Relaxed point defects in CsSmSiS4 (P212121)

Each is one defect in a periodic cell, named by the atoms that it adds and removes. Nearby atoms may have rearranged, and its site needn't be the most stable one. Unless it was free, the lattice is the bulk crystal's, which may come from another functional.

One S vacancy (Cs16S63Si16Sm16, charge +2), relaxed in r2SCAN+rVV10:
111
Lattice="0 13.4158 0 -12.7564 6.7079 0 0 0 17.6287" pbc="T T T"
Cs -0.037 6.743 0.604
Cs -6.306 6.761 0.637
Cs -6.37 13.48 0.627
Cs -0.043 0.047 0.655
S -6.059 3.445 1.648
S -12.428 10.14 1.619
S -6.056 10.162 1.639
S -12.43 16.853 1.629
S -9.119 5.042 2.536
S -2.741 5.043 2.521
S -9.118 11.756 2.541
S -2.741 11.751 2.525
S -2.516 1.703 2.674
S -8.89 8.416 2.669
S -2.52 8.413 2.67
S -8.889 15.121 2.7
Si -1.346 3.474 2.887
Si -7.723 10.187 2.91
Si -1.349 10.18 2.894
Si -7.724 16.895 2.923
S -11.996 7.144 3.905
S -5.618 7.145 3.907
S -11.997 13.85 3.899
S -5.622 13.858 3.904
Sm -4.507 3.249 4.026
Sm -10.889 9.955 4.021
Sm -4.51 9.952 4.024
Sm -10.894 16.661 4.027
Sm -8.241 6.607 4.797
Sm -1.864 6.607 4.792
Sm -8.244 13.309 4.812
Sm -1.864 13.31 4.797
S -7.128 3.798 4.93
S -0.753 3.792 4.897
S -7.133 10.494 4.921
S -0.761 10.496 4.906
Si -11.406 6.832 5.918
Si -5.024 6.834 5.918
Si -11.413 13.536 5.915
Si -5.023 13.544 5.91
S -3.857 5.062 6.137
S -10.245 11.765 6.142
S -3.862 11.768 6.131
S -10.238 18.478 6.14
S -10.012 8.4 6.285
S -3.63 8.4 6.288
S -10.019 15.106 6.285
S -3.623 15.106 6.284
S -6.698 6.803 7.183
S -0.332 6.797 7.174
S -6.687 13.519 7.184
S -0.323 13.507 7.182
Cs -6.329 3.413 8.233
Cs -0.037 3.409 8.203
Cs -6.389 10.133 8.214
Cs -12.75 16.814 8.194
Cs -9.526 6.632 9.316
Cs -3.199 13.289 9.31
Cs -9.465 13.402 9.317
Cs -3.249 6.608 9.358
S -9.808 10.035 10.344
S -3.462 3.138 10.528
S -3.568 9.953 10.472
S -9.908 16.676 10.48
S -0.52 8.341 11.313
S -6.814 8.395 11.345
S -6.847 15.123 11.413
S -0.275 1.727 11.505
S -7.046 5.013 11.491
S -0.78 5.06 11.456
S -0.676 11.685 11.457
S -7.049 11.722 11.564
Si -1.884 9.932 11.694
Si -8.211 9.953 11.707
Si -1.799 3.212 11.786
Si -8.246 16.688 11.758
Sm -11.346 10.497 12.578
S -10.342 6.258 12.666
S -3.985 6.285 12.726
S -4.016 12.993 12.686
S -10.341 13.192 12.665
Sm -11.497 16.711 12.751
Sm -5.04 3.462 12.852
Sm -5.055 10.168 12.856
Sm -1.483 13.47 13.472
Sm -7.618 6.849 13.55
Sm -1.372 6.823 13.625
Sm -7.689 13.564 13.644
S -8.93 9.592 13.689
S -2.41 9.68 13.74
S -2.381 2.857 13.8
S -8.876 16.439 13.779
Si -10.678 6.067 14.652
Si -10.926 13.313 14.722
Si -4.553 13.296 14.743
Si -4.56 6.58 14.752
S -5.723 8.364 14.974
S -12.259 11.665 15.011
S -12.135 15.048 14.997
S -5.691 15.079 14.981
S -5.979 5.034 15.103
S -5.938 11.74 15.123
S -12.411 18.525 15.13
S -2.817 13.296 15.924
S -2.878 6.591 15.991
S -9.302 6.667 15.992
S -9.25 13.312 15.963
Cs -3.269 3.281 17.118
Cs -3.232 9.975 17.104
Cs -9.445 10.062 17.103
Cs -9.524 16.622 17.159

One S vacancy (Cs16S63Si16Sm16), relaxed in r2SCAN+rVV10:
111
Lattice="0 13.4158 0 -12.7564 6.7079 0 0 0 17.6287" pbc="T T T"
Cs -0.016 0.056 0.588
Cs -0.033 6.708 0.606
Cs -6.423 6.777 0.565
Cs -6.383 13.497 0.563
S -6.003 3.464 1.626
S -6.155 10.177 1.619
S -12.442 16.831 1.624
S -9.095 5.025 2.522
S -2.576 5.02 2.5
S -9.259 11.732 2.549
S -2.757 11.726 2.514
S -2.406 1.7 2.657
S -9.001 8.425 2.684
S -2.536 8.401 2.681
S -8.845 15.126 2.674
Si -1.08 3.448 2.892
Si -7.823 10.185 2.895
Si -1.36 10.162 2.894
Si -7.668 16.898 2.904
S -12.016 7.165 3.898
S -5.647 7.169 3.864
S -11.967 13.799 3.905
S -5.626 13.844 3.868
Sm -4.358 3.261 3.951
Sm -4.56 9.959 3.984
Sm -10.877 16.645 3.991
Sm -10.987 9.978 4.128
Sm -8.257 6.603 4.775
Sm -1.851 6.572 4.795
Sm -8.251 13.305 4.777
Sm -1.88 13.307 4.769
S -7.045 3.82 4.891
S -7.186 10.503 4.893
S -0.739 10.49 4.894
S -0.811 3.78 5.049
Si -11.425 6.829 5.91
Si -5.042 6.85 5.877
Si -11.398 13.541 5.938
Si -5.039 13.543 5.88
S -3.871 5.082 6.101
S -3.886 11.761 6.104
S -10.249 18.473 6.107
S -3.646 8.409 6.245
S -10.23 11.777 6.198
S -10.031 8.391 6.299
S -9.998 15.114 6.265
S -3.629 15.094 6.253
S -6.715 6.819 7.143
S -6.71 13.521 7.147
S -0.321 6.839 7.184
S -0.342 13.507 7.164
Cs -6.348 3.424 8.215
Cs -6.365 10.134 8.225
Cs -12.741 16.853 8.238
Cs -12.736 10.134 8.294
Cs -9.55 6.638 9.386
Cs -3.176 6.645 9.373
Cs -3.177 13.349 9.373
Cs -9.544 13.364 9.406
S -3.513 3.254 10.467
S -9.905 9.963 10.469
S -3.518 9.962 10.463
S -9.908 16.675 10.466
S -6.827 8.379 11.34
S -6.83 15.087 11.342
S -0.447 1.668 11.371
S -0.447 8.377 11.355
S -7.061 5.005 11.486
S -0.678 5.002 11.515
S -7.059 11.712 11.489
S -0.68 11.712 11.501
Si -1.846 3.231 11.736
Si -8.223 9.94 11.714
Si -1.845 9.939 11.724
Si -8.227 16.649 11.714
S -10.336 6.284 12.719
S -3.945 6.278 12.71
S -10.337 12.98 12.726
S -3.944 12.982 12.71
Sm -5.063 3.466 12.83
Sm -5.06 10.171 12.833
Sm -11.442 16.878 12.845
Sm -11.436 10.169 12.852
Sm -7.704 6.815 13.603
Sm -1.323 6.82 13.62
Sm -7.706 13.526 13.604
Sm -1.325 13.523 13.621
S -2.444 2.92 13.748
S -8.809 9.628 13.73
S -2.437 9.63 13.739
S -8.814 16.339 13.731
Si -10.916 6.585 14.738
Si -4.541 6.586 14.723
Si -10.916 13.293 14.744
Si -4.542 13.294 14.722
S -5.71 8.356 14.949
S -5.709 15.064 14.943
S -12.078 8.358 14.978
S -12.082 15.063 14.97
S -5.939 5.024 15.092
S -12.308 11.725 15.122
S -5.941 11.732 15.092
S -12.314 18.439 15.108
S -9.235 6.601 15.987
S -2.869 6.606 15.986
S -9.233 13.319 15.99
S -2.873 13.318 15.99
Cs -9.463 9.996 17.029
Cs -3.261 3.291 17.068
Cs -3.252 9.988 17.053
Cs -9.576 16.698 17.052

One S vacancy (Cs16S63Si16Sm16, charge +1, atomic moments summing to 0.4 μB), relaxed in r2SCAN+rVV10:
111
Lattice="0 13.4158 0 -12.7564 6.7079 0 0 0 17.6287" pbc="T T T"
Cs -6.422 6.778 0.537
Cs -12.723 6.77 0.591
Cs -0.029 6.757 0.561
Cs -6.335 13.493 0.563
S -6.036 10.127 1.63
S -12.431 16.858 1.649
S -6.019 3.479 1.653
S -12.382 10.123 1.681
S -9.128 5.055 2.511
S -9 11.859 2.462
S -2.701 4.972 2.569
S -8.988 8.49 2.643
S -2.753 11.708 2.566
S -8.851 15.134 2.642
S -2.489 8.377 2.718
S -2.398 1.634 2.758
Si -7.718 10.197 2.863
Si -1.342 10.156 2.917
Si -7.707 16.917 2.889
Si -1.288 3.436 2.961
S -5.629 7.13 3.866
S -11.938 13.718 3.91
S -5.581 13.829 3.91
Sm -4.498 3.204 4.027
Sm -4.54 9.9 4.018
Sm -10.803 10.312 3.971
Sm -10.855 16.59 3.98
Sm -8.256 6.645 4.743
Sm -1.852 6.551 4.828
Sm -8.207 13.37 4.8
S -7.14 3.798 4.909
S -7.184 10.475 4.9
S -0.704 10.505 4.918
Sm -1.951 13.2 4.878
S -0.67 3.742 4.963
Si -11.557 6.74 5.871
Si -5.054 6.815 5.89
Si -5.041 13.535 5.944
S -10.225 8.38 5.992
Si -11.374 13.541 5.957
S -10.278 18.479 6.044
S -3.89 5.039 6.132
S -3.911 11.727 6.164
S -10.149 11.817 6.235
S -3.643 8.361 6.28
S -10.011 15.136 6.283
S -3.625 15.072 6.32
S -6.753 6.818 7.123
S -0.311 6.815 7.183
S -6.716 13.529 7.187
S -0.402 13.491 7.205
Cs -6.37 3.441 8.255
Cs -12.732 10.131 8.271
Cs -6.381 10.126 8.256
Cs -12.742 16.816 8.278
Cs -3.181 6.644 9.401
Cs -9.59 6.664 9.351
Cs -3.241 13.349 9.439
Cs -9.543 13.379 9.433
S -9.892 9.971 10.45
S -3.515 3.264 10.457
S -3.518 9.96 10.461
S -9.896 16.69 10.454
S -0.448 1.668 11.348
S -6.824 8.375 11.34
S -6.825 15.088 11.342
S -0.446 8.376 11.351
S -7.056 5.009 11.486
S -0.675 5.005 11.498
S -7.05 11.712 11.495
S -0.681 11.712 11.495
Si -1.843 3.234 11.72
Si -8.218 9.94 11.712
Si -1.845 9.938 11.723
Si -8.221 16.654 11.713
S -10.328 6.278 12.703
S -3.945 6.276 12.711
S -10.322 12.982 12.715
S -3.944 12.977 12.723
Sm -5.057 3.467 12.833
Sm -11.435 10.173 12.836
Sm -5.057 10.169 12.84
Sm -11.437 16.881 12.837
Sm -7.703 6.817 13.602
Sm -1.322 6.817 13.613
Sm -7.697 13.528 13.609
Sm -1.323 13.526 13.611
S -2.435 2.922 13.733
S -8.811 9.628 13.724
S -2.434 9.628 13.737
S -8.811 16.342 13.726
Si -10.915 6.589 14.718
Si -4.539 6.586 14.723
Si -10.912 13.297 14.728
Si -4.537 13.293 14.733
S -5.706 8.356 14.948
S -5.7 15.068 14.95
S -12.081 8.359 14.953
S -12.081 15.066 14.955
S -5.937 5.022 15.092
S -12.308 11.731 15.101
S -5.934 11.731 15.104
S -12.312 18.443 15.099
S -9.243 6.613 15.98
S -2.867 6.608 15.988
S -9.236 13.327 15.985
S -2.862 13.32 15.996
Cs -9.556 10.016 17.017
Cs -3.19 9.991 17.05
Cs -9.57 16.703 17.025
Cs -3.188 3.288 17.06

One S vacancy (Cs16S63Si16Sm16, charge -2), loosely relaxed in r2SCAN+rVV10:
111
Lattice="0 13.4158 0 -12.7564 6.7079 0 0 0 17.6287" pbc="T T T"
Cs -0.04 6.743 0.595
Cs -6.446 6.765 0.568
Cs -6.383 13.481 0.583
Cs -12.703 6.756 0.686
S -6.023 3.456 1.634
S -6.037 10.127 1.625
S -12.436 16.828 1.648
S -12.388 10.131 1.679
S -9.125 5.064 2.496
S -9.038 11.831 2.48
S -2.701 4.992 2.561
S -8.983 8.466 2.638
S -2.715 11.725 2.577
S -8.878 15.132 2.646
S -2.424 1.639 2.736
S -2.52 8.366 2.685
Si -1.349 10.134 2.923
Si -7.728 10.188 2.862
Si -7.717 16.909 2.876
Si -1.303 3.433 2.952
S -5.655 7.142 3.877
S -11.945 13.742 3.917
S -5.591 13.819 3.899
Sm -4.502 3.195 4.024
Sm -4.523 9.931 4.024
Sm -10.811 10.196 4.029
Sm -10.86 16.646 4.01
Sm -8.323 6.647 4.769
Sm -1.846 6.575 4.82
Sm -8.215 13.349 4.788
S -7.141 3.785 4.893
S -0.735 10.4 4.934
S -7.172 10.472 4.893
Sm -1.795 13.256 4.896
S -0.7 3.744 4.959
Si -11.685 6.791 5.619
Si -5.063 6.816 5.886
Si -5.001 13.523 5.919
Si -11.369 13.546 5.954
S -10.319 18.518 6.004
S -3.881 5.047 6.12
S -10.21 8.379 6.061
S -3.855 11.737 6.161
S -10.16 11.813 6.243
S -3.655 8.371 6.276
S -10.003 15.14 6.292
S -3.616 15.087 6.306
S -6.747 6.802 7.143
S -0.302 6.81 7.196
S -6.687 13.509 7.17
S -0.336 13.479 7.282
Cs -6.345 3.423 8.224
Cs -12.686 10.09 8.243
Cs -6.342 10.118 8.234
Cs -12.69 16.848 8.249
Cs -9.732 6.664 9.259
Cs -3.142 6.645 9.382
Cs -9.504 13.372 9.414
Cs -3.136 13.352 9.396
S -3.51 3.263 10.464
S -9.887 9.974 10.459
S -3.511 9.966 10.469
S -9.897 16.686 10.464
S -6.821 8.377 11.338
S -6.828 15.087 11.343
S -0.445 1.669 11.36
S -0.444 8.377 11.352
S -7.053 5.018 11.472
S -0.666 5.011 11.493
S -7.043 11.719 11.492
S -0.67 11.719 11.504
Si -1.835 3.241 11.727
Si -8.209 9.945 11.716
Si -1.835 9.946 11.73
Si -8.215 16.664 11.715
S -10.331 6.288 12.703
S -3.949 6.287 12.712
S -10.324 12.993 12.717
S -3.943 12.989 12.721
Sm -5.059 3.468 12.834
Sm -11.429 10.171 12.84
Sm -5.055 10.17 12.844
Sm -11.432 16.882 12.845
Sm -7.704 6.821 13.59
Sm -1.324 6.821 13.611
Sm -7.697 13.533 13.608
Sm -1.323 13.533 13.618
S -2.437 2.937 13.741
S -8.806 9.637 13.731
S -2.433 9.635 13.744
S -8.804 16.355 13.733
Si -10.919 6.593 14.722
Si -4.546 6.59 14.726
Si -10.919 13.301 14.731
Si -4.538 13.297 14.734
S -12.085 8.363 14.972
S -5.713 8.359 14.961
S -12.089 15.069 14.969
S -5.705 15.07 14.962
S -5.938 5.02 15.093
S -12.309 11.729 15.104
S -5.932 11.73 15.106
S -12.309 18.442 15.11
S -9.239 6.614 15.976
S -2.87 6.606 15.988
S -9.24 13.325 15.987
S -2.863 13.32 15.999
Cs -9.597 10.011 17.038
Cs -9.606 16.704 17.047
Cs -3.204 3.279 17.084
Cs -3.202 9.995 17.072

One S vacancy (Cs16S63Si16Sm16, charge -1, atomic moments summing to 0.5 μB), loosely relaxed in r2SCAN+rVV10:
111
Lattice="0 13.4158 0 -12.7564 6.7079 0 0 0 17.6287" pbc="T T T"
Cs -0.027 6.746 0.599
Cs -6.424 6.768 0.577
Cs -6.367 13.484 0.591
Cs -12.678 6.758 0.699
S -6.019 3.457 1.645
S -6.031 10.132 1.633
S -12.378 10.131 1.685
S -12.432 16.833 1.655
S -9.117 5.062 2.503
S -9.029 11.831 2.487
S -2.698 4.987 2.564
S -8.969 8.465 2.645
S -2.717 11.72 2.585
S -2.519 8.365 2.686
S -8.87 15.135 2.656
S -2.411 1.638 2.75
Si -1.348 10.131 2.924
Si -7.719 10.189 2.87
Si -7.71 16.911 2.889
Si -1.294 3.435 2.954
S -5.652 7.144 3.882
S -11.942 13.744 3.918
S -5.587 13.821 3.905
Sm -4.494 3.195 4.029
Sm -4.52 9.926 4.03
Sm -10.802 10.201 4.028
Sm -10.861 16.64 4.013
Sm -8.312 6.642 4.778
Sm -1.845 6.575 4.82
Sm -8.211 13.354 4.798
S -7.13 3.784 4.904
S -0.74 10.391 4.938
S -7.167 10.475 4.9
Sm -1.81 13.245 4.906
S -0.689 3.75 4.959
Si -11.685 6.778 5.606
Si -5.059 6.815 5.889
Si -5.005 13.522 5.927
S -10.214 8.369 6.042
Si -11.37 13.542 5.955
S -10.315 18.51 5.996
S -3.877 5.046 6.122
S -3.866 11.732 6.166
S -10.156 11.811 6.237
S -3.649 8.365 6.28
S -10.005 15.136 6.293
S -3.617 15.085 6.309
S -6.742 6.803 7.147
S -0.304 6.802 7.194
S -6.691 13.514 7.176
S -0.336 13.467 7.264
Cs -6.357 3.425 8.225
Cs -12.7 10.075 8.235
Cs -6.363 10.12 8.231
Cs -12.703 16.838 8.245
Cs -9.742 6.661 9.255
Cs -3.154 6.639 9.379
Cs -3.145 13.347 9.393
Cs -9.523 13.371 9.409
S -3.513 3.257 10.467
S -9.891 9.969 10.462
S -3.514 9.96 10.472
S -9.901 16.685 10.468
S -6.82 8.38 11.343
S -6.828 15.091 11.349
S -0.443 1.67 11.363
S -0.443 8.379 11.358
S -7.059 5.014 11.479
S -0.672 5.005 11.496
S -7.049 11.715 11.498
S -0.676 11.713 11.508
Si -1.84 3.236 11.727
Si -8.215 9.941 11.718
Si -1.84 9.941 11.731
Si -8.221 16.66 11.719
S -10.33 6.285 12.706
S -3.946 6.282 12.71
S -10.323 12.989 12.718
S -3.941 12.986 12.721
Sm -5.06 3.47 12.835
Sm -11.432 10.172 12.841
Sm -5.056 10.172 12.843
Sm -11.435 16.885 12.847
Sm -7.703 6.82 13.593
Sm -1.322 6.818 13.612
Sm -7.695 13.532 13.611
Sm -1.32 13.531 13.621
S -2.437 2.931 13.743
S -8.808 9.632 13.733
S -2.434 9.629 13.746
S -8.807 16.351 13.737
Si -10.914 6.593 14.726
Si -4.541 6.588 14.725
Si -10.913 13.3 14.732
Si -4.532 13.297 14.735
S -12.08 8.362 14.969
S -5.707 8.358 14.956
S -12.084 15.067 14.964
S -5.698 15.07 14.958
S -5.937 5.025 15.093
S -12.307 11.733 15.103
S -5.931 11.735 15.105
S -12.309 18.447 15.112
S -9.234 6.613 15.978
S -2.866 6.605 15.986
S -9.235 13.325 15.987
S -2.858 13.32 15.998
Cs -9.576 10.011 17.046
Cs -3.19 3.278 17.091
Cs -3.192 9.996 17.077
Cs -9.591 16.704 17.057

One interstitial Cu atom (Cs8CuS32Si8Sm8, net moment 1 μB), relaxed in r2SCAN+rVV10 with the lattice free:
57
Lattice="-6.4261 -6.8499 -0.0984 -6.1912 6.62 0.0446 18.8548 0.1531 -17.7058" pbc="T T T"
Cs 6.102 -0.137 -17.328
Cs 12.741 -0.016 -17.12
S 13.041 3.372 -16.06
S 13.011 -3.399 -15.958
S 10.051 5.118 -15.434
S 9.988 -1.651 -15.241
S 10.153 1.642 -15.173
S 9.974 -4.934 -15.021
Cu 7.923 1.487 -14.958
Si 11.276 3.47 -14.945
Si 11.27 -3.277 -14.743
S 6.961 -0.269 -13.957
Sm 8.036 -3.231 -13.729
S 13.543 0.13 -13.692
Sm 8.413 3.915 -13.444
Sm 4.21 -0.316 -13.007
S 5.229 -3.207 -12.947
Sm 10.785 -0.102 -12.936
S 5.652 3.702 -12.704
Si 7.55 0.045 -11.897
S 8.863 1.69 -11.669
Si 1.287 0.019 -11.625
S 8.818 -1.622 -11.499
S 2.546 1.705 -11.445
S 2.485 -1.658 -11.093
S 5.851 0.094 -10.695
S -0.501 0.053 -10.544
Cs 6.113 -3.225 -9.544
Cs 6.247 3.442 -9.425
Cs -3.324 -0.067 -8.371
Cs 3.164 0.1 -8.23
S 2.732 -3.356 -7.267
S 2.841 3.393 -7.194
S -0.519 -5.069 -6.401
S -0.393 1.67 -6.345
S -0.743 -1.722 -6.247
S -0.626 5.011 -6.152
Si -1.912 -3.497 -6.037
Si -1.792 3.226 -5.962
S -3.947 -0.494 -4.999
S 2.367 -0.381 -4.957
Sm 1.208 -3.266 -4.877
Sm 1.321 3.468 -4.802
Sm -7.631 -0.024 -4.114
Sm -1.319 0.091 -4.118
S -2.492 -3.844 -4.019
S -2.374 2.879 -3.942
Si -4.514 -0.227 -2.977
Si 1.802 -0.121 -2.933
S -5.678 1.534 -2.709
S 0.628 1.642 -2.688
S -5.889 -1.819 -2.617
S 0.418 -1.712 -2.603
S -9.142 -0.328 -1.727
S -2.837 -0.205 -1.725
Cs -3.218 -3.575 -0.724
Cs -3.045 3.205 -0.576

One interstitial Fe atom (Cs12FeS48Si12Sm12, net moment 2 μB), relaxed in r2SCAN+rVV10 with the lattice free:
85
Lattice="-6.3306 -6.735 0.0044 -19.0691 0.0715 -0.0269 -12.6864 -13.4342 -17.6573" pbc="T T T"
Cs -19.125 -13.329 -17.206
Cs -25.327 -13.25 -17.135
Cs -12.784 -13.333 -17.077
S -18.599 -16.777 -16.088
S -25.071 -16.555 -16.075
S -31.509 -16.515 -16.006
S -21.65 -15.071 -15.177
S -28.161 -15.051 -15.131
S -27.792 -11.776 -15.055
S -21.611 -11.625 -15.059
S -15.588 -15.158 -14.958
Si -26.742 -16.605 -14.809
Si -20.221 -16.604 -14.791
S -15.075 -11.641 -14.788
Si -33.143 -16.639 -14.71
S -18.401 -12.622 -14.034
S -24.598 -13.001 -13.793
Sm -29.904 -16.868 -13.651
Sm -23.491 -16.809 -13.695
S -31.022 -13.114 -13.709
Sm -10.732 -10.586 -13.599
Fe -17.461 -14.502 -13.475
S -19.403 -16.019 -12.882
Sm -27.198 -13.582 -12.861
Sm -20.804 -13.404 -12.944
S -26.14 -16.329 -12.782
Sm -14.59 -13.619 -12.713
S -26.213 -9.68 -12.704
Si -23.974 -13.304 -11.782
Si -30.39 -13.389 -11.69
S -22.771 -15.055 -11.572
Si -17.603 -13.316 -11.645
S -29.215 -15.145 -11.491
S -16.47 -15.193 -11.355
S -22.623 -11.706 -11.418
S -28.968 -11.841 -11.32
S -16.282 -11.688 -11.329
S -25.64 -13.354 -10.506
S -19.349 -13.247 -10.49
S -12.976 -13.421 -10.382
Cs -12.818 -10 -9.458
Cs -25.403 -10.018 -9.405
Cs -18.983 -9.969 -9.438
Cs -15.854 -6.74 -8.292
Cs -22.212 -6.759 -8.244
Cs -9.531 -6.778 -8.235
S -16.199 -10.16 -7.194
S -9.85 -10.202 -7.187
S -22.569 -10.15 -7.195
S -19.519 -4.987 -6.316
S -13.16 -5.004 -6.324
S -6.806 -5.031 -6.308
S -26.081 -8.377 -6.173
S -19.728 -8.397 -6.168
S -13.361 -8.421 -6.166
Si -27.249 -10.153 -5.95
Si -20.889 -10.175 -5.944
Si -14.527 -10.194 -5.932
S -16.633 -7.131 -4.96
S -10.263 -7.162 -4.939
S -22.998 -7.107 -4.939
Sm -11.38 -9.973 -4.807
Sm -24.097 -9.914 -4.815
Sm -17.737 -9.937 -4.819
Sm -20.377 -6.56 -4.06
Sm -14.015 -6.581 -4.068
Sm -7.65 -6.604 -4.045
S -15.143 -3.76 -3.933
S -8.787 -3.777 -3.922
S -21.503 -3.736 -3.939
Si -23.58 -6.773 -2.922
Si -17.226 -6.803 -2.948
Si -10.867 -6.828 -2.933
S -5.673 -5.064 -2.685
S -18.386 -5.021 -2.721
S -12.026 -5.045 -2.722
S -18.622 -8.364 -2.566
S -12.267 -8.391 -2.567
S -24.977 -8.339 -2.55
S -15.556 -6.776 -1.684
S -9.198 -6.799 -1.665
S -21.9 -6.742 -1.67
Cs -9.517 -3.401 -0.584
Cs -22.193 -3.332 -0.607
Cs -15.902 -3.333 -0.614

One interstitial Ag atom (AgCs12S48Si12Sm12), relaxed in r2SCAN+rVV10 with the lattice free:
85
Lattice="-6.4003 -6.721 -0.0451 -19.1865 -0.0139 -0.0987 -12.8932 -13.4747 -17.7229" pbc="T T T"
Cs -25.699 -13.412 -17.231
Cs -19.325 -13.4 -17.221
Cs -12.942 -13.401 -17.187
S -31.757 -16.747 -16.195
S -25.375 -16.74 -16.159
S -18.986 -16.723 -16.14
S -28.461 -15.166 -15.3
S -22.065 -15.141 -15.249
S -15.654 -15.141 -15.242
S -28.219 -11.769 -15.151
S -21.824 -11.775 -15.089
S -15.435 -11.754 -15.081
Si -33.446 -16.72 -14.955
Si -27.057 -16.722 -14.908
Si -20.664 -16.706 -14.883
S -31.346 -13.039 -13.97
S -24.968 -13.038 -13.868
S -18.552 -13.036 -13.891
Sm -30.238 -16.956 -13.813
Sm -23.84 -16.939 -13.787
Sm -17.442 -16.932 -13.773
Sm -27.628 -13.608 -13.061
Sm -21.175 -13.596 -12.99
Sm -14.787 -13.581 -12.986
S -32.865 -16.399 -12.937
S -26.472 -16.398 -12.892
S -20.071 -16.397 -12.866
Si -30.768 -13.354 -11.957
Si -24.338 -13.359 -11.874
Si -17.946 -13.359 -11.884
S -29.615 -15.134 -11.7
S -23.194 -15.131 -11.632
S -16.779 -15.127 -11.649
S -29.368 -11.798 -11.561
S -22.964 -11.793 -11.478
S -16.559 -11.792 -11.494
S -26.094 -13.371 -10.673
S -19.622 -13.394 -10.627
S -13.262 -13.348 -10.597
Cs -25.696 -10.019 -9.575
Cs -19.201 -10.136 -9.547
Cs -12.832 -10.017 -9.502
Cs -23.131 -6.797 -8.347
Cs -15.795 -6.784 -8.333
Cs -9.647 -6.779 -8.319
Ag -19.435 -6.797 -8.187
S -22.677 -10.176 -7.332
S -16.28 -10.157 -7.304
S -9.859 -10.187 -7.262
S -13.194 -5.043 -6.382
S -6.809 -5.039 -6.353
S -26.221 -8.412 -6.316
S -19.567 -5.03 -6.34
S -19.835 -8.415 -6.245
S -13.428 -8.42 -6.239
Si -27.401 -10.172 -6.063
Si -21.015 -10.223 -6.06
Si -14.61 -10.188 -6.033
S -23.095 -7.156 -5.03
S -10.319 -7.155 -5.003
S -16.72 -7.149 -5.037
Sm -24.215 -9.956 -4.93
Sm -17.827 -9.966 -4.922
Sm -11.441 -9.962 -4.885
Sm -20.496 -6.599 -4.09
Sm -14.095 -6.609 -4.12
Sm -7.705 -6.596 -4.09
S -21.616 -3.786 -4.017
S -15.209 -3.795 -4.001
S -8.814 -3.793 -3.979
Si -23.736 -6.839 -3.03
Si -17.322 -6.837 -3.022
Si -10.933 -6.836 -2.995
S -18.49 -5.064 -2.783
S -12.105 -5.064 -2.776
S -25.134 -8.41 -2.687
S -18.72 -8.406 -2.66
S -5.721 -5.054 -2.73
S -12.331 -8.403 -2.632
S -22.071 -6.811 -1.751
S -15.649 -6.823 -1.757
S -9.263 -6.807 -1.727
Cs -16.017 -3.435 -0.68
Cs -9.629 -3.422 -0.655
Cs -3.255 -3.406 -0.615

One interstitial C atom (CCs12S48Si12Sm12), relaxed in r2SCAN+rVV10 with the lattice free:
85
Lattice="-6.3796 -6.7211 -0.0106 -19.1396 0.0006 -0.018 -12.7765 -13.4544 -17.7052" pbc="T T T"
Cs -25.547 -13.406 -17.126
Cs -19.155 -13.401 -17.121
Cs -12.796 -13.42 -17.112
S -31.585 -16.739 -16.056
S -25.202 -16.729 -16.055
S -18.821 -16.742 -16.059
S -28.277 -15.147 -15.167
S -21.9 -15.144 -15.181
S -15.52 -15.156 -15.149
S -28.046 -11.77 -15.018
S -21.665 -11.759 -15.02
S -15.289 -11.764 -15.007
Si -33.26 -16.719 -14.794
Si -26.877 -16.707 -14.795
Si -20.502 -16.71 -14.811
S -31.179 -13.038 -13.809
S -24.771 -13.044 -13.797
S -18.399 -13.022 -13.797
Sm -17.287 -16.954 -13.661
Sm -30.046 -16.947 -13.683
Sm -23.66 -16.938 -13.681
Sm -27.401 -13.585 -12.902
Sm -21.025 -13.575 -12.915
Sm -14.655 -13.601 -12.887
S -32.672 -16.409 -12.778
S -26.284 -16.397 -12.779
S -19.908 -16.376 -12.803
Si -30.576 -13.358 -11.798
Si -24.183 -13.354 -11.78
Si -17.816 -13.35 -11.781
S -29.401 -15.129 -11.576
S -23.01 -15.126 -11.554
S -16.666 -15.127 -11.546
S -29.172 -11.805 -11.428
S -22.787 -11.789 -11.411
S -16.411 -11.786 -11.408
S -25.859 -13.378 -10.522
S -13.109 -13.397 -10.517
S -19.498 -13.346 -10.531
Cs -13.193 -10.035 -9.485
Cs -25.447 -10.055 -9.43
Cs -19.117 -10.037 -9.433
S -9.869 -10.163 -8.35
Cs -22.31 -6.88 -8.31
Cs -15.935 -6.78 -8.269
Cs -9.594 -6.727 -8.279
S -22.639 -10.202 -7.185
S -16.26 -10.169 -7.186
C -9.814 -10.111 -6.707
S -19.591 -5.063 -6.282
S -13.179 -5.052 -6.294
S -6.806 -5.055 -6.296
S -19.803 -8.435 -6.152
S -26.198 -8.44 -6.142
S -13.418 -8.436 -6.147
Si -20.959 -10.214 -5.927
Si -14.581 -10.209 -5.924
Si -27.329 -10.218 -5.815
S -16.675 -7.173 -4.932
S -10.29 -7.193 -4.931
S -23.072 -7.148 -4.936
Sm -24.178 -9.985 -4.814
Sm -17.801 -9.968 -4.809
Sm -11.462 -9.996 -4.768
Sm -20.445 -6.625 -4.014
Sm -14.054 -6.619 -4.031
Sm -7.673 -6.617 -4.021
S -15.176 -3.807 -3.902
S -8.796 -3.815 -3.903
S -21.553 -3.852 -3.809
Si -23.661 -6.863 -2.91
Si -17.267 -6.858 -2.917
Si -10.89 -6.859 -2.917
S -18.432 -5.087 -2.691
S -12.05 -5.079 -2.702
S -25.056 -8.433 -2.557
S -5.695 -5.1 -2.641
S -18.667 -8.421 -2.542
S -12.299 -8.402 -2.523
S -15.592 -6.838 -1.658
S -9.218 -6.835 -1.654
S -21.989 -6.86 -1.647
Cs -15.965 -3.453 -0.568
Cs -9.573 -3.445 -0.572
Cs -22.357 -3.446 -0.546
